Computed properties of BaSrZrS2Te2 (Cmcm)

BaSrZrS2Te2 was built from Ba2ZrS2Te2 (I4/mmm; itself a constructed crystal) by replacing 50% of the Ba by Sr in an ordered pattern.

VASP relaxed the cell in HSE06, with PBE PAW potentials (S, Sr_sv, Zr_sv, Te_GW, Ba_sv_GW), a 520 eV cutoff, Gaussian smearing of 0.02 eV, 25% exact exchange screened at 0.2 1/Å, and energies, forces and stresses corrected to twice the k-points along each axis by r2SCAN's change. A copy was also relaxed with r2SCAN (VASP).

Computing times, on virtual CPUs of a shared AMD EPYC server
Method | k-points | One run
HSE06 (VASP) | 2×2×2 | 7.8 min on 16 CPUs
r2SCAN (VASP) | 4×4×4 | 3.1 min on 12 CPUs
SCAN0 (VASP) | 2×2×2 | 7.6 min on 16 CPUs
One run is the wall time to compute the 14-atom cell from scratch, at fixed geometry with those k-points, plus any analysis of its bands, orbitals and charges, which differs between methods. Semilocal runs correct the energies, forces and stresses of HSE06 (VASP) for a coarse k-mesh, and a single run's time leaves them out.

A machine-learned potential finds that this structure, once disturbed, distorts and gains at least 11 meV per atom. Spin-orbit coupling is left out of the properties listed below, though the crystal holds Te. The formation energy's elemental references include the S8 molecule. The HSE06 k-mesh is coarse, which can put its gap about 0.05 eV off.

Method | Band gap (eV) | Formation energy (eV/atom) | Volume per atom (Å³)
HSE06 | 0.60 | −1.870 | 30.63
r2SCAN | 0.28 | −1.964 | 30.96

In HSE06 the valence edge is mainly Te p; the conduction edge is mainly Zr d. SCAN0 typically makes a semiconductor's gap 0.7 eV too wide. The hybrid SCAN0 in the program VASP disagrees on the band gap, giving 1.46 eV. N12 typically makes a semiconductor's gap 0.9 eV too narrow. N12 in the program VASP disagrees on the band gap, giving 0.00 eV.

At 0 K, the machine-learned potential PET-OMat-S+D3(BJ) finds it unstable, with imaginary vibration at the zone centre (down to 55i cm⁻¹).

Orthorhombic, Cmcm (No. 63), with a = 7.052 Å, b = 17.244 Å, c = 7.052 Å
S 8d (1/4, 1/4, 0)
Zr 4c (0, 0.2484, 3/4)
Te 4c (0, 0.0787, 3/4), 4c (0, 0.5828, 1/4)
Sr 4c (0, 0.1204, 1/4)
Ba 4c (0, 0.3819, 1/4)